Relaxed point defects in Mg3ZnO4 (Cm)

Each is one defect in a periodic cell, named by the atoms that it adds and removes. Nearby atoms may have rearranged, and its site needn't be the most stable one. Unless it was free, the lattice is the bulk crystal's, which may come from another functional.

Li in place of one Mg atom (LiMg26O36Zn9, charge +2, atomic moments summing to 0.9 μB), loosely relaxed in r2SCAN:
72
Lattice="0 -9.8231 0 8.9291 0 4.9205 -8.5551 -4.9115 4.9702" pbc="T T T"
Mg -0.022 -9.824 0.036
O 0.019 -8.187 1.115
O 0.008 -4.914 1.095
O 0.018 -1.64 1.115
Zn 1.742 -4.913 2.06
Zn 1.557 -7.829 2.209
Zn 1.556 -1.994 2.209
Mg -1.41 -11.447 2.503
Mg -1.407 -8.201 2.506
Mg 4.446 -6.568 2.489
Mg -1.39 -4.913 2.48
Mg 4.445 -3.259 2.487
Li 4.557 -9.82 2.969
O 4.479 -4.912 3.549
O -1.339 -9.825 3.593
O 4.471 -8.117 3.649
O -1.308 -6.551 3.576
O -1.31 -3.273 3.573
O 4.471 -1.705 3.642
O -4.474 -13.035 3.925
O -4.473 -6.611 3.924
O 1.32 -11.471 4.047
O -4.477 -9.823 4.019
O 7.142 -9.824 4.035
O 1.318 -8.173 4.047
O 7.166 -6.552 3.998
O 1.335 -4.91 3.988
O 7.166 -3.274 3.998
Mg -5.292 -4.913 4.33
Mg -5.451 -11.438 4.509
Mg -5.45 -8.208 4.508
Mg 6.197 -8.163 4.53
Mg 6.204 -4.913 4.486
Mg 6.198 -1.662 4.525
Mg 0.37 -9.822 4.551
Mg 0.376 -6.514 4.593
Mg 0.375 -3.306 4.59
Mg -2.753 -12.973 4.855
Mg -2.754 -6.675 4.855
Mg 8.902 -6.536 4.906
Mg 3.086 -4.913 4.922
Mg 8.902 -3.292 4.907
Mg 3.08 -11.464 4.979
Mg -2.743 -9.824 4.972
Mg 3.078 -8.181 4.98
O -2.81 -4.912 5.877
O -2.74 -11.464 6.047
O 3.069 -9.823 6.047
O -2.739 -8.184 6.048
O 3.036 -6.526 6.044
O 3.04 -3.298 6.042
O -4.242 -4.908 6.123
O -5.825 -11.46 6.447
O -5.825 -8.187 6.446
O 5.801 -4.912 6.419
O -0.074 -13.132 6.499
O 5.808 -11.454 6.453
O -0.043 -9.822 6.464
O 5.813 -8.196 6.457
O -0.075 -6.509 6.502
Zn 4.821 -6.562 6.906
Zn 4.82 -3.264 6.908
Zn -1.017 -11.444 7.038
Zn 4.813 -9.823 7.005
Zn -1.014 -8.201 7.039
Zn -0.944 -4.908 7.148
Mg 1.68 -9.824 7.433
Mg 1.689 -13.099 7.462
Mg 1.689 -6.549 7.464
O 1.745 -11.46 8.52
O 1.745 -8.189 8.521
O 1.797 -4.912 8.602

Li in place of one Mg atom (LiMg59O80Zn20, charge -1), relaxed in r2SCAN:
160
Lattice="-0.374 -8.1859 -9.8906 0.374 -8.1859 9.8906 -11.6561 -6.5487 0.0331" pbc="T T T"
O -6.209 -11.463 -8.779
O -3.472 -9.839 -8.364
Zn -10.308 -13.114 -7.763
Zn -4.455 -11.459 -7.8
Mg -7.595 -11.47 -7.373
Mg -1.725 -9.808 -7.37
O -7.526 -13.104 -6.282
O -1.707 -11.477 -6.309
O -7.522 -9.83 -6.284
O -1.751 -8.188 -6.337
O -10.679 -16.394 -5.875
O -10.674 -13.073 -5.873
O -4.851 -11.466 -5.863
O -4.844 -8.188 -5.847
Li -11.66 -14.741 -5.356
Mg -11.631 -17.98 -5.332
Mg -5.802 -13.1 -5.335
Mg -11.628 -11.49 -5.331
Mg -5.788 -9.823 -5.334
Mg -8.978 -16.346 -4.933
Mg -8.975 -13.123 -4.931
Mg -3.098 -11.462 -4.933
Mg -8.933 -9.837 -4.919
Mg -3.055 -8.188 -4.928
O -8.932 -17.998 -3.832
O -8.899 -14.736 -3.812
O -3.108 -13.104 -3.846
O -8.936 -11.472 -3.832
O -3.128 -9.836 -3.844
O -8.941 -8.189 -3.839
O -3.13 -6.538 -3.845
O -6.186 -16.372 -3.402
O -6.192 -13.099 -3.403
O -0.386 -11.467 -3.43
O -6.219 -9.83 -3.408
O -0.408 -8.187 -3.413
O -6.222 -6.546 -3.411
O -0.392 -4.906 -3.431
Zn -1.359 -13.091 -2.875
Zn -7.195 -11.476 -2.859
Zn -1.353 -9.8 -2.898
Zn -7.193 -8.191 -2.862
Zn -1.355 -6.576 -2.899
Zn -1.364 -3.28 -2.878
Zn -7.18 -14.737 -2.845
Mg -10.339 -14.735 -2.472
Mg -10.317 -17.999 -2.432
Mg -4.468 -16.371 -2.428
Mg -4.474 -13.1 -2.43
Mg -10.32 -11.471 -2.433
Mg -4.489 -9.827 -2.438
Mg -10.318 -8.189 -2.431
Mg -4.491 -6.547 -2.44
O -4.429 -8.186 -1.352
O -4.426 -4.907 -1.35
O -10.242 -19.641 -1.345
O -10.24 -16.365 -1.34
O -4.4 -14.735 -1.338
O -10.243 -13.106 -1.341
O -4.419 -11.462 -1.343
O -10.248 -9.827 -1.347
O -7.557 -18.002 -0.909
O -1.742 -16.374 -0.935
O -7.545 -14.736 -0.892
O -1.74 -13.091 -0.933
O -7.568 -11.466 -0.912
O -1.748 -9.823 -0.932
O -7.576 -8.189 -0.921
O -1.752 -6.547 -0.934
O -1.745 -3.28 -0.936
Mg -8.516 -19.638 -0.39
Mg -8.516 -16.365 -0.39
Mg -2.669 -14.732 -0.388
Mg -8.519 -13.106 -0.392
Mg -2.687 -11.455 -0.403
Mg -8.523 -9.829 -0.393
Mg -2.693 -8.186 -0.415
Mg -8.522 -6.548 -0.395
Mg -2.692 -4.915 -0.408
Mg -11.644 -19.641 0.034
Mg -5.81 -18.006 0.035
Mg -11.652 -16.368 0.021
Mg -5.799 -14.737 0.04
Mg -5.823 -11.462 0.025
Mg -11.649 -9.828 0.031
Mg -5.83 -8.186 0.019
Mg 0.001 -6.552 -0.014
Mg -11.645 -6.549 0.038
Mg -5.826 -4.911 0.023
O -5.804 -16.373 1.127
O -0.011 -14.728 1.065
O -5.827 -13.093 1.116
O -0.005 -11.452 1.084
O -5.842 -9.821 1.107
O -0.006 -8.186 1.082
O -5.842 -6.55 1.105
O -0.009 -4.919 1.082
O -0.014 -1.644 1.063
O -8.937 -19.645 1.528
O -8.926 -16.372 1.544
O -3.097 -14.722 1.528
O -8.935 -13.096 1.541
O -3.111 -11.452 1.524
O -8.943 -9.822 1.526
O -3.114 -8.184 1.518
O -8.938 -6.549 1.516
O -3.115 -4.917 1.519
Zn -9.914 -18.018 2.1
Zn -4.037 -16.375 2.116
Zn -9.915 -14.736 2.093
Zn -4.073 -13.099 2.091
Zn -9.919 -11.45 2.098
Zn -4.094 -9.819 2.081
Zn -9.939 -8.168 2.123
Zn -4.096 -6.549 2.082
Mg -7.196 -16.376 2.521
Mg -1.349 -14.752 2.523
Mg -7.209 -13.093 2.518
Mg -1.381 -11.457 2.495
Mg -7.229 -9.812 2.513
Mg -1.385 -8.184 2.487
Mg -7.231 -6.549 2.512
Mg -1.386 -4.913 2.491
O -7.143 -14.732 3.604
O -1.332 -13.082 3.582
O -7.152 -11.452 3.603
O -1.322 -9.815 3.582
O -7.153 -8.181 3.608
O -1.323 -6.554 3.582
O -10.308 -18.01 4.038
O -10.3 -14.733 4.036
O -4.477 -13.092 4.027
O -10.309 -11.458 4.038
O -4.475 -9.818 4.023
O -4.473 -6.55 4.025
Mg -11.247 -16.374 4.561
Mg -5.409 -14.738 4.555
Mg -11.249 -13.093 4.56
Mg -5.422 -11.456 4.55
Mg -5.43 -8.182 4.556
Mg -8.55 -14.734 4.971
Mg -2.722 -13.097 4.958
Mg -8.562 -11.445 4.97
Mg -2.726 -9.819 4.954
Mg -2.725 -6.549 4.955
O -2.743 -11.452 6.042
O -2.729 -8.185 6.043
O -8.564 -13.091 6.052
O -5.839 -11.452 6.478
O -0.014 -9.822 6.454
O -0.011 -6.549 6.454
Zn -6.817 -13.089 7.032
Zn -6.819 -9.807 7.034
Zn -0.983 -8.185 7.019
Mg -9.942 -13.092 7.46
Mg -4.113 -11.455 7.454
O -9.874 -14.733 8.54
O -4.034 -9.824 8.549
O -7.199 -13.093 8.972
Mg -2.301 -9.828 9.501
